Relaxed structures from a DFT study of the aqueous equilibrium [Ce(H2O)9]⁴⁺ + C4H4O6²⁻ ⇌ [Ce(C4H4O6)(H2O)6]²⁺ + 3 H2O; ligand, in any protonation state: L-tartrate

They can include metastable forms and fragments. Learned potentials proposed many of the starting structures.

A dissolved species (4 C, 1 Ce, 18 H and 13 O atoms, charge +2, singlet), relaxed in B3LYP-D4 in a continuum of water:
36
pbc="F F F"
Ce -1.562 -0.064 0.646
O 0.091 -0.336 -0.894
C 0.942 -1.236 -1.255
O 0.647 -2.392 -1.565
C 2.409 -0.78 -1.165
O 2.743 -0.797 0.228
C 2.608 0.64 -1.731
O 2.209 0.65 -3.077
C 1.869 1.716 -0.936
O 1.164 2.546 -1.484
O 2.079 1.751 0.373
H 3.045 -1.479 -1.721
H 3.684 0.883 -1.633
O -3.068 -0.501 -1.301
O -1.644 -2.505 0.03
O -2.356 -1.382 2.635
O -0.342 1.683 1.93
O 0.436 -1.098 1.876
O -1.548 1.996 -0.812
O -3.251 0.912 1.338
H -2.008 2.75 -0.412
H 0.524 1.853 1.505
H -2.685 -0.855 3.381
H -2.736 -1.156 -1.938
H 0.541 -0.769 2.783
H -4.057 0.507 1.701
H -0.91 -2.681 -0.607
H 3.58 -1.266 0.373
H 1.689 1.458 -3.235
H -3.263 0.296 -1.822
H -1.743 -2.033 3.015
H -0.802 2.538 1.938
H 1.311 -0.986 1.448
H -1.497 -3.11 0.775
H 2.554 0.93 0.66
H -0.653 2.319 -1.045

A dissolved species (4 C, 1 Ce, 16 H and 12 O atoms, charge +2, singlet), relaxed in B3LYP-D4 in a continuum of water:
33
pbc="F F F"
Ce -1.068 -0.587 -0.669
O 1.211 -0.343 2.282
C 1.382 0.833 2.026
O 2.437 1.526 2.436
C 0.406 1.698 1.216
O -0.638 0.948 0.727
C 1.086 2.484 0.054
O 2.015 3.459 0.455
C 1.68 1.549 -1.002
O 1.119 0.533 -1.395
O 2.837 1.906 -1.509
H 0.042 2.471 1.921
H 0.26 3.006 -0.457
O -1.295 -1.605 1.703
O -2.141 -2.88 -0.955
O -0.391 -1.658 -2.876
O -3.45 -0.396 0.161
O -1.924 0.718 -2.066
O 0.983 -2.035 -0.156
H -4.137 -0.452 -0.522
H -1.199 -2.57 1.73
H -1.616 -3.551 -1.422
H 0.735 -2.949 0.061
H -2.04 1.669 -1.91
H -0.109 -1.011 -3.543
H 2.581 3.101 1.163
H -2.464 -3.312 -0.148
H 3.055 0.964 2.945
H 0.343 -2.29 -2.805
H 3.137 2.734 -1.074
H 1.344 -1.667 0.672
H -3.7 -1.042 0.842
H -0.482 -1.248 2.116

A dissolved species (4 C, 1 Ce, 20 H and 14 O atoms, charge +2, singlet), relaxed in B3LYP-D4 in a continuum of water:
39
pbc="F F F"
Ce 0.278 -1.38 -0.182
O -1.511 0.305 0.656
C -1.389 1.048 -0.359
O -0.709 0.681 -1.354
C -1.975 2.454 -0.325
O -1.915 3.082 -1.577
C -1.247 3.278 0.795
O -1.493 2.745 2.068
C 0.253 3.357 0.508
O 1.065 2.56 0.957
O 0.579 4.345 -0.303
H -3.025 2.389 -0.003
H -1.659 4.296 0.759
O 2.46 -2.172 -1.456
O 0.029 -1.528 -2.7
O 2.22 -2.23 1.28
O -2.177 -1.943 -0.75
O 0.808 -0.042 1.971
O -0.741 -2.307 1.938
O 0.178 -3.439 -0.433
O 2.042 0.385 -0.666
H -1.186 2.686 -2.087
H -1.41 1.773 2.026
H 1.537 4.322 -0.501
H 2.735 -1.592 -2.184
H 2.288 -3.034 -1.866
H 0.069 -2.43 -3.059
H -0.82 -1.163 -2.997
H 1.952 -2.904 1.926
H 2.858 -2.665 0.691
H -2.798 -1.578 -0.099
H -2.311 -2.904 -0.732
H 1.724 -0.245 2.219
H 0.793 0.92 1.771
H -1.59 -2.758 1.804
H -0.915 -1.588 2.567
H 0.266 -4.112 0.261
H 1.817 1.236 -0.242
H 2.92 0.152 -0.322

A dissolved species (4 C, 1 Ce, 18 H and 13 O atoms, charge +2, singlet), relaxed in B3LYP-D4 in a continuum of water:
36
pbc="F F F"
Ce -1.601 -0.061 0.611
O 0.06 -0.34 -0.911
C 0.913 -1.242 -1.266
O 0.622 -2.403 -1.56
C 2.376 -0.772 -1.19
O 2.711 -0.75 0.203
C 2.562 0.637 -1.787
O 2.173 0.61 -3.136
C 1.802 1.721 -1.024
O 1.091 2.528 -1.599
O 1.996 1.793 0.285
H 3.019 -1.478 -1.729
H 3.634 0.895 -1.687
O -3.02 -0.421 -1.409
O -1.73 -2.497 -0.022
O -2.271 -1.338 2.669
O -0.44 1.769 1.868
O 0.406 -1.091 1.821
O -1.588 2.015 -0.82
O -3.324 0.848 1.311
H -2.001 2.778 -0.385
H -0.226 1.525 2.783
H -2.795 -0.903 3.361
H -2.807 -1.207 -1.939
H 0.5 -0.812 2.745
H -3.521 1.106 2.228
H -0.976 -2.688 -0.629
H 3.553 -1.209 0.36
H 1.652 1.413 -3.318
H -2.979 0.332 -2.021
H -1.651 -1.931 3.124
H 0.422 1.932 1.433
H 1.286 -0.956 1.408
H -1.63 -3.104 0.729
H 2.48 0.987 0.599
H -0.701 2.315 -1.107

A dissolved species (4 C, 1 Ce, 16 H and 12 O atoms, charge +2, singlet), relaxed in B3LYP-D4 in a continuum of water:
33
pbc="F F F"
Ce -0.222 -0.134 0.717
O 1.819 -1.275 0.668
C 2.532 -1.345 -0.406
O 3.451 -2.14 -0.6
C 2.104 -0.34 -1.493
O 1.625 0.849 -0.863
C 0.845 -0.899 -2.187
O -0.157 -0.978 -1.225
C 0.472 0.001 -3.372
O 1.144 0.057 -4.379
O -0.643 0.708 -3.185
H 2.921 -0.138 -2.197
H 1.073 -1.89 -2.616
O -1.11 1.807 -0.569
O 0.818 1.945 1.664
O -2.639 -0.687 0.045
O 0.672 -0.617 3.056
O -1.801 0.754 2.515
O -1.01 -2.319 1.594
H -0.824 -2.473 2.535
H -3.309 -0.074 0.388
H -2.048 1.996 -0.401
H 0.58 2.759 1.191
H 0.36 -0.01 3.747
H -2.628 0.259 2.638
H 2.348 1.322 -0.419
H -1.96 -2.475 1.466
H -2.067 1.68 2.387
H -2.745 -0.673 -0.92
H -0.825 1.258 -3.973
H 1.642 -0.608 3.108
H -1.052 1.564 -1.516
H 0.632 2.116 2.602

A dissolved species (4 C, 1 Ce, 16 H and 12 O atoms, charge +2, singlet), relaxed in B3LYP-D4 in a continuum of water:
33
pbc="F F F"
Ce 1.263 0.74 -0.25
O 0.901 -0.549 2.013
C 0.246 -1.577 1.893
O -0.076 -2.37 2.888
C -0.254 -2.009 0.519
O 0.275 -1.138 -0.42
C -1.797 -2.013 0.489
O -2.306 -0.767 0.939
C -2.252 -2.278 -0.952
O -1.978 -3.299 -1.548
O -2.96 -1.308 -1.513
H 0.084 -3.047 0.343
H -2.171 -2.838 1.113
O 3.211 0.061 0.092
O 2.109 0.348 -2.576
O -0.863 1.557 0.835
O -0.52 1.122 -2.116
O 1.59 3.084 -1.15
O 1.94 2.285 1.641
H 3.465 -0.863 0.254
H -0.959 1.987 -2.08
H 1.46 3.801 -0.507
H 1.561 0.758 -3.266
H 1.192 2.562 2.196
H -1.335 2.201 0.284
H -3.081 -0.588 -0.855
H 2.586 1.895 2.252
H -1.234 0.468 -2.043
H 1.077 3.334 -1.936
H 0.268 -2.025 3.736
H -3.01 -0.902 1.594
H 3.027 0.596 -2.771
H -1.46 0.773 0.902

A dissolved species (4 C, 1 Ce, 14 H and 11 O atoms, charge +2, singlet), relaxed in B3LYP-D4 in a continuum of water:
30
pbc="F F F"
Ce -0.961 0.196 0.014
O -0.863 -1.682 -1.334
C 0.258 -2.218 -1.695
O 0.392 -3.047 -2.591
C 1.467 -1.681 -0.91
O 0.982 -1.507 0.422
C 1.805 -0.275 -1.482
O 0.719 0.551 -1.205
C 3.116 0.245 -0.885
O 4.201 -0.135 -1.267
O 2.943 1.122 0.105
H 2.319 -2.371 -0.958
H 1.979 -0.363 -2.568
O -2.533 1.301 1.662
O -1.588 -1.506 1.675
O 0.527 1.242 1.66
O -1.26 2.57 -0.678
O -3.164 0.181 -1.089
H 1.691 -1.258 1.038
H 3.809 1.406 0.46
H -2.12 1.589 2.493
H -3.306 0.773 1.922
H -0.93 -2.205 1.828
H -1.889 -1.211 2.55
H 0.57 0.832 2.539
H 1.439 1.234 1.302
H -0.453 3.042 -0.941
H -1.722 3.151 -0.05
H -3.548 -0.684 -1.31
H -3.882 0.711 -0.706

A dissolved species (4 C, 1 Ce, 14 H and 11 O atoms, charge +2, singlet), relaxed in B3LYP-D4 in a continuum of water:
30
pbc="F F F"
Ce -0.021 0.805 -0.553
O 1.54 1.456 1.034
C 1.879 0.689 2.019
O 2.473 1.052 3.031
C 1.424 -0.769 1.837
O 1.575 -1.021 0.439
C -0.093 -0.833 2.169
O -0.753 -0.052 1.223
C -0.575 -2.288 2.181
O -0.369 -3.032 3.114
O -1.205 -2.653 1.064
H 2.018 -1.457 2.452
H -0.254 -0.45 3.192
O -2.478 1.078 -0.788
O 2.002 0.499 -1.926
O -0.319 3.247 -0.35
O -0.647 -1.386 -1.48
O -0.445 1.592 -2.913
H 1.421 -1.956 0.22
H -1.471 -3.592 1.12
H -2.844 1.089 -1.688
H -3.02 0.448 -0.284
H 2.612 -0.202 -1.642
H 1.936 0.437 -2.893
H -0.733 3.726 -1.087
H 0.466 3.762 -0.096
H -1.396 -1.368 -2.098
H -0.922 -1.955 -0.732
H -1.16 2.244 -3.008
H -0.64 0.891 -3.558

A dissolved species (4 C, 1 Ce, 18 H and 13 O atoms, charge +2, singlet), relaxed in B3LYP-D4 in a continuum of water:
36
pbc="F F F"
Ce 0.132 -0.847 0.368
O -1.688 0.486 0.722
C -1.919 1.754 0.624
O -2.666 2.377 1.38
C -1.189 2.486 -0.523
O -1.488 1.903 -1.788
C 0.33 2.393 -0.308
O 0.766 1.075 -0.217
C 1.059 3.097 -1.466
O 0.916 4.275 -1.72
O 1.866 2.319 -2.171
H -1.487 3.543 -0.507
H 0.578 2.954 0.612
O 1.978 -1.281 -1.394
O 0.422 -3.275 -0.318
O -2.076 -2.184 0.218
O -0.395 -2.23 2.428
O 2.366 -1.417 1.359
O -0.703 -0.674 -1.981
O 0.624 0.395 2.569
H -2.401 2.117 -2.039
H 1.831 1.414 -1.785
H 1.607 -1.01 -2.251
H 2.77 -0.733 -1.27
H 1.329 -3.456 -0.614
H 0.226 -3.932 0.37
H -2.83 -1.592 0.064
H -2.117 -2.851 -0.486
H -1.328 -2.501 2.427
H -0.242 -1.786 3.277
H 2.367 -1.516 2.326
H 2.769 -2.229 1.01
H -1.071 0.246 -2.035
H -1.435 -1.274 -2.191
H -0.173 0.848 2.89
H 1.27 1.105 2.419

A dissolved species (4 C, 1 Ce, 18 H and 13 O atoms, charge +2, singlet), relaxed in B3LYP-D4 in a continuum of water:
36
pbc="F F F"
Ce -0.021 0.813 -0.128
O 1.083 -0.008 1.69
C 1.057 -1.118 2.354
O 1.207 -1.191 3.573
C 0.836 -2.4 1.521
O 1.857 -2.55 0.539
C -0.516 -2.333 0.795
O -0.638 -1.198 -0.002
C -0.703 -3.591 -0.072
O -0.686 -4.717 0.381
O -0.894 -3.356 -1.361
H 0.83 -3.261 2.202
H -1.313 -2.359 1.561
O -0.913 3.135 -0.8
O 0.349 2.66 1.635
O -1.818 0.956 1.635
O -0.001 0.89 -2.663
O 1.948 -0.411 -1.076
O -2.416 0.631 -1.078
O 1.939 2.322 -0.761
H 2.689 -2.806 0.968
H -0.877 -2.381 -1.496
H -1.629 3.47 -0.235
H -1.26 3.173 -1.706
H 1.031 2.37 2.263
H 0.647 3.52 1.298
H -2.694 0.963 1.215
H -1.748 1.787 2.132
H 0.761 1.353 -3.047
H -0.784 1.278 -3.084
H 1.819 -0.693 -1.996
H 2.016 -1.246 -0.544
H -2.724 1.307 -1.703
H -2.589 -0.224 -1.504
H 1.675 3.224 -1.006
H 2.477 1.991 -1.498

A dissolved species (4 C, 1 Ce, 16 H and 12 O atoms, charge +2, singlet), relaxed in B3LYP-D4 in a continuum of water:
33
pbc="F F F"
Ce 0.639 0.077 -1.058
O 1.381 -0.265 1.128
C 0.57 -0.733 2.013
O 0.809 -0.854 3.217
C -0.79 -1.167 1.437
O -0.901 -0.663 0.143
C -1.976 -0.796 2.36
O -2.034 -1.667 3.462
C -2.004 0.679 2.773
O -1.618 1.598 2.069
O -2.542 0.873 3.965
H -0.786 -2.272 1.412
H -2.898 -0.947 1.774
O 0.01 2.193 0.006
O 2.193 -1.869 -1.132
O -0.95 1.257 -2.579
O 2.841 1.248 -0.784
O 1.748 0.256 -3.336
O -0.312 -1.731 -2.518
H -1.182 -1.615 3.932
H -2.577 1.83 4.161
H -0.635 1.994 0.729
H -0.379 2.898 -0.536
H 3.052 -1.748 -0.694
H 2.388 -2.243 -2.007
H -1.753 1.603 -2.154
H -1.256 0.731 -3.337
H 3.075 1.898 -1.467
H 2.984 1.69 0.068
H 2.713 0.146 -3.328
H 1.583 1.094 -3.801
H -0.118 -1.64 -3.466
H -1.273 -1.856 -2.452

A dissolved species (4 C, 1 Ce, 18 H and 13 O atoms, charge +2, singlet), relaxed in B3LYP-D4 in a continuum of water:
36
pbc="F F F"
Ce -1.239 -0.441 1.288
O 0.501 -1.254 0.05
C 0.86 -1.136 -1.179
O 0.254 -1.65 -2.127
C 2.105 -0.274 -1.453
O 2.693 0.235 -0.269
C 1.739 0.924 -2.338
O 1.019 1.922 -1.633
C 2.972 1.516 -3.039
O 3.854 0.831 -3.511
O 2.994 2.838 -3.15
H 2.814 -0.904 -2.012
H 1.085 0.572 -3.15
O -2.102 -1.834 -0.643
O -2.639 -2.291 2.209
O -3.625 0.298 0.903
O 0.812 0.924 1.712
O 0.156 -1.788 2.911
O -1.358 1.272 -0.455
O -1.731 0.605 3.01
H -1.816 2.098 -0.232
H 1.502 0.756 1.028
H -4.272 -0.129 1.489
H -1.412 -1.891 -1.346
H -0.25 -1.939 3.781
H -1.108 0.715 3.75
H -2.554 -2.464 3.161
H 3.251 -0.445 0.14
H 1.511 2.176 -0.832
H -2.926 -1.567 -1.08
H -3.988 0.215 0.006
H 0.718 1.886 1.792
H 1.018 -1.377 3.093
H -2.52 -3.15 1.771
H 2.203 3.226 -2.724
H -0.521 1.524 -0.92

A dissolved species (4 C, 1 Ce, 14 H and 11 O atoms, charge +2, singlet), relaxed in B3LYP-D4 in a continuum of water:
30
pbc="F F F"
Ce 0.7 -0.037 0.579
O -3.339 -0.217 2.125
C -2.26 -0.322 1.551
O -1.126 0.127 1.988
C -2.133 -0.984 0.156
O -0.798 -1.387 0.005
C -2.395 0.094 -0.916
O -1.335 1.018 -0.715
C -2.365 -0.534 -2.313
O -3.346 -1.087 -2.771
O -1.233 -0.474 -2.995
H -2.834 -1.826 0.054
H -3.38 0.561 -0.774
O 0.609 2.416 0.805
O 1.442 -1.034 2.699
O 3.085 0.711 0.841
O 2.104 -1.997 -0.069
O 1.25 0.317 -1.856
H -1.482 1.867 -1.16
H -0.483 -0.068 -2.495
H 1.26 2.829 1.397
H -0.251 2.812 1.024
H 1.09 -0.644 3.517
H 2.395 -1.161 2.843
H 3.317 1.062 1.718
H 3.373 1.386 0.203
H 2.996 -1.797 -0.398
H 1.708 -2.604 -0.716
H 1.947 -0.253 -2.224
H 1.488 1.227 -2.102

A dissolved species (4 C, 1 Ce, 16 H and 12 O atoms, charge +2, singlet), relaxed in B3LYP-D4 in a continuum of water:
33
pbc="F F F"
Ce 1.166 0.679 -0.803
O -1.091 1.203 -1.17
C -2.05 1.025 -0.346
O -3.255 0.977 -0.644
C -1.647 0.767 1.106
O -0.255 1.013 1.202
C -1.97 -0.72 1.452
O -1.013 -1.192 2.369
C -3.388 -0.896 2.002
O -4.376 -0.362 1.318
O -3.576 -1.533 3.023
H -2.188 1.451 1.778
H -1.914 -1.324 0.528
O 1.113 -1.518 0.482
O 2.691 0.646 1.185
O 1.771 2.632 -0.595
O 0.361 -1.107 -2.398
O 1.399 1.424 -3.163
O 3.275 -0.355 -1.588
H 1.74 3.164 0.219
H 3.475 1.218 1.149
H 3.663 -1.034 -1.012
H 1.443 0.737 -3.847
H 0.951 -2.306 -0.059
H 0.834 -1.956 -2.38
H -1.476 -1.674 3.08
H 0.483 -1.572 1.232
H 2.101 2.063 -3.368
H 0.089 0.666 2.046
H -4.057 0.176 0.521
H 3.276 -0.73 -2.485
H -0.579 -1.327 -2.284
H 3.004 -0.235 1.449

A dissolved species with 12 outer waters (4 C, 1 Ce, 40 H and 24 O atoms, charge +2, singlet), relaxed in B3LYP-D4 in a continuum of water:
69
pbc="F F F"
Ce 0.106 -0.9 0.342
O 0.897 -1.312 2.572
C 0.121 -1.93 3.394
O 0.328 -2.081 4.602
C -1.195 -2.405 2.752
O -1.076 -2.313 1.373
C -2.37 -1.523 3.273
O -2.694 -1.794 4.609
C -2.083 -0.045 3
O -1.504 0.314 1.967
O -2.482 0.788 3.907
H -1.411 -3.44 3.066
H -3.249 -1.776 2.659
O 0.088 1.691 0.419
O 1.865 -2.572 -0.116
O -1.867 -0.049 -0.997
O 2.455 -0.067 0.685
O 0.989 -0.02 -1.942
O -0.604 -2.627 -1.281
H -1.894 -1.713 5.157
H -2.17 1.76 3.71
H -0.802 1.893 0.753
H 0.199 2.222 -0.412
H 2.702 -2.132 0.107
H 1.99 -2.981 -1.018
H -1.941 0.918 -1.037
H -1.968 -0.366 -1.937
H 2.853 0.489 -0.021
H 2.646 0.355 1.56
H 1.87 0.412 -1.864
H 0.388 0.699 -2.199
H -0.264 -2.545 -2.188
H -1.58 -2.802 -1.381
O 1.995 2.497 -3.809
H 2.605 2.047 -3.19
H 1.651 1.79 -4.376
O 0.483 -1.855 -3.885
H 0.833 -1.091 -3.369
H 0.792 -1.743 -4.798
O 2.643 0.762 3.264
H 2.079 1.566 3.223
H 2.009 0.017 3.319
O 0.433 3.283 -1.722
H 0.875 3.017 -2.567
H -0.264 3.914 -1.957
O -4.174 -1.24 0.118
H -3.407 -0.691 -0.155
H -4.954 -0.731 -0.149
O 2.198 -3.675 -2.543
H 3.116 -3.614 -2.85
H 1.683 -3.101 -3.152
O 2.817 3.749 -0.367
H 1.914 3.758 -0.757
H 2.677 3.618 0.584
O -3.22 -3.011 -1.809
H -3.684 -2.477 -1.124
H -3.108 -2.388 -2.556
O 3.343 1.372 -1.526
H 3.284 2.266 -1.09
H 4.283 1.189 -1.676
O -2.182 -0.99 -3.508
H -1.294 -1.285 -3.812
H -2.516 -0.39 -4.192
O -1.636 3.168 3.585
H -2.111 3.671 2.905
H -0.691 3.14 3.284
O 0.965 2.942 2.727
H 0.801 2.581 1.825
H 1.418 3.789 2.594

A dissolved species with 12 outer waters (4 C, 1 Ce, 40 H and 24 O atoms, charge +2, singlet), relaxed in B3LYP-D4 in a continuum of water:
69
pbc="F F F"
Ce 0.543 -0.963 -0.1
O 1.11 -1.062 2.192
C 0.23 -1.412 3.056
O 0.399 -1.446 4.283
C -1.127 -1.822 2.441
O -1.091 -1.543 1.085
C -2.34 -1.152 3.162
O -2.364 -1.507 4.521
C -2.318 0.356 2.927
O -2.734 0.833 1.863
O -1.783 1.06 3.877
H -1.245 -2.907 2.619
H -3.253 -1.535 2.686
O -0.25 1.329 0.616
O 2.166 -2.753 -0.015
O -1.068 -0.035 -1.835
O 2.553 0.558 0.339
O 1.802 -0.593 -2.279
O -0.371 -2.878 -1.308
H -1.444 -1.46 4.857
H -1.665 2.065 3.638
H -1.176 1.281 0.921
H -0.253 1.935 -0.175
H 3.058 -2.408 0.236
H 2.297 -3.249 -0.871
H -1.985 -0.076 -1.444
H -1.085 -0.603 -2.622
H 2.624 1.186 -0.42
H 2.397 1.123 1.136
H 2.717 -0.982 -2.299
H 1.948 0.382 -2.357
H -0.138 -2.863 -2.269
H -1.364 -2.932 -1.247
O 2.297 2.059 -1.95
H 2.884 2.627 -2.471
H 1.414 2.496 -1.929
O -1.39 3.525 3.354
H -0.464 3.599 3.07
H -1.937 3.717 2.546
O 2.705 -3.932 -2.392
H 1.988 -3.643 -2.992
H 3.408 -3.261 -2.53
O 4.483 -1.369 0.381
H 5.154 -1.366 1.08
H 3.938 -0.555 0.498
O -3.427 -0.248 -0.575
H -4.214 0.231 -0.876
H -3.252 0.06 0.346
O 0.639 -2.565 -3.801
H 0.197 -2.456 -4.656
H 0.994 -1.687 -3.543
O -0.333 2.66 -1.702
H -0.729 1.835 -2.051
H -1.053 3.333 -1.665
O 4.311 -1.667 -2.323
H 4.603 -1.55 -1.389
H 4.991 -1.259 -2.88
O -3.043 -2.959 -1.02
H -3.541 -3.226 -1.808
H -3.289 -2.018 -0.862
O -2.367 4.468 -1.313
H -2.096 5.4 -1.309
H -3.109 4.428 -1.939
O 1.683 2.156 2.391
H 1.914 3.087 2.252
H 0.854 2.017 1.879
O -3.101 3.618 1.282
H -3.069 2.642 1.312
H -2.833 3.875 0.374

A dissolved species with 12 outer waters (4 C, 1 Ce, 42 H and 25 O atoms, charge +2, singlet), relaxed in B3LYP-D4 in a continuum of water:
72
pbc="F F F"
Ce -0.033 0.521 0.719
O -2.17 1.224 1.455
C -2.748 2.357 1.287
O -3.354 2.962 2.184
C -2.595 3.003 -0.099
O -2.727 2.082 -1.165
C -1.163 3.567 -0.118
O -0.233 2.573 0.165
C -0.842 4.228 -1.467
O -1.519 5.105 -1.962
O 0.264 3.781 -2.046
H -3.319 3.827 -0.187
H -1.108 4.379 0.632
O 2.165 1.223 -0.145
O 0.866 -1.561 -0.284
O -1.91 -1.084 -0.027
O -0.858 -1.056 2.591
O 1.871 -0.524 2.239
O -0.464 0.652 -1.814
O 0.466 1.701 2.831
H -3.436 1.426 -0.964
H 0.635 3.064 -1.482
H 2.984 0.775 0.178
H 2.224 1.236 -1.136
H 1.849 -1.652 -0.411
H 0.478 -1.801 -1.163
H -2.787 -0.676 -0.228
H -1.729 -1.678 -0.77
H -1.764 -1.294 2.34
H -0.351 -1.898 2.509
H 1.742 -1.484 2.346
H 2.783 -0.428 1.88
H -1.317 1.146 -1.814
H -0.615 -0.223 -2.23
H -0.297 2.019 3.392
H 0.979 1.078 3.372
O 3.136 -4.357 0.685
H 2.865 -5.22 0.335
H 2.356 -4.032 1.187
O 2.047 1.098 -2.843
H 2.203 1.921 -3.365
H 1.076 1.061 -2.693
O -1.584 2.606 4.319
H -1.87 1.94 4.963
H -2.334 2.69 3.687
O 2.552 -1.519 -3.434
H 2.968 -1.673 -4.295
H 2.478 -0.536 -3.337
O 0.793 -3.208 1.903
H 0.646 -2.83 1.007
H 0.227 -4.016 1.975
O -4.45 -0.232 2.34
H -3.567 0.188 2.3
H -4.275 -1.156 2.577
O 4.206 -0.225 0.856
H 4.158 -0.953 0.187
H 5.137 0.008 0.982
O 3.441 -2.113 -0.858
H 3.397 -3.039 -0.522
H 3.289 -2.104 -1.828
O -0.077 -1.914 -2.777
H 0.816 -1.898 -3.201
H -0.53 -2.706 -3.1
O -0.718 -5.469 2.226
H -0.493 -6.18 1.604
H -1.671 -5.332 2.104
O -4.389 0.058 -0.401
H -5.082 -0.381 -0.916
H -4.623 -0.06 0.552
O 2.305 3.534 -4.119
H 2.058 3.556 -5.057
H 1.544 3.921 -3.651

A dissolved species with 12 outer waters (4 C, 1 Ce, 42 H and 25 O atoms, charge +2, singlet), relaxed in B3LYP-D4 in a continuum of water:
72
pbc="F F F"
Ce 0.71 -0.315 -0.115
O -1.126 1.049 0.174
C -1.344 2.297 -0.014
O -2.044 2.999 0.731
C -0.636 2.935 -1.222
O -0.876 2.228 -2.424
C 0.874 2.919 -0.918
O 1.35 1.633 -0.685
C 1.663 3.559 -2.072
O 1.448 4.679 -2.49
O 2.622 2.794 -2.571
H -0.97 3.98 -1.304
H 1.045 3.566 -0.037
O 2.862 -0.689 -1.486
O 1.034 -2.715 -0.817
O -1.485 -1.551 -0.749
O -0.326 -1.563 1.854
O 2.719 -1.162 1.222
O 0.381 -0.139 -2.578
O 1.081 0.957 2.077
H -1.839 1.959 -2.466
H 2.607 1.945 -2.073
H 2.647 -0.372 -2.378
H 3.567 -0.101 -1.137
H 1.934 -3.06 -0.622
H 0.41 -3.332 -0.379
H -2.316 -1.051 -0.562
H -1.528 -1.774 -1.709
H -0.521 -2.5 1.624
H 0.253 -1.572 2.651
H 2.526 -1.293 2.176
H 3.085 -2.014 0.882
H -0.074 0.74 -2.657
H -0.224 -0.8 -2.991
H 0.321 1.489 2.449
H 1.824 1.607 1.966
O -1.062 -3.86 0.593
H -1.566 -3.206 0.058
H -1.631 -4.634 0.719
O -0.85 2.438 3.203
H -1.421 1.884 3.787
H -1.423 2.678 2.445
O 1.592 -1.092 3.731
H 1.75 -1.066 4.686
H 1.457 -0.164 3.425
O -3.837 -0.263 -0.114
H -4.614 -0.828 -0.243
H -3.612 -0.34 0.845
O 3.152 2.687 1.712
H 3.632 2.895 2.527
H 3.753 2.096 1.201
O -1.48 -1.928 -3.44
H -2.24 -1.49 -3.895
H -1.31 -2.759 -3.908
O 4.483 0.733 0.281
H 4.021 0.036 0.801
H 5.431 0.571 0.402
O -2.925 -0.748 2.453
H -1.997 -1.013 2.243
H -3.363 -1.572 2.716
O -3.403 1.386 -2.394
H -3.499 0.733 -3.122
H -3.531 0.87 -1.57
O 3.551 -3.47 0.023
H 3.664 -4.3 0.512
H 4.315 -3.41 -0.573
O -3.556 -0.487 -4.487
H -4.411 -0.939 -4.578
H -3.39 -0.088 -5.357
O -2.533 0.826 4.683
H -2.719 0.209 3.934
H -2.08 0.285 5.348
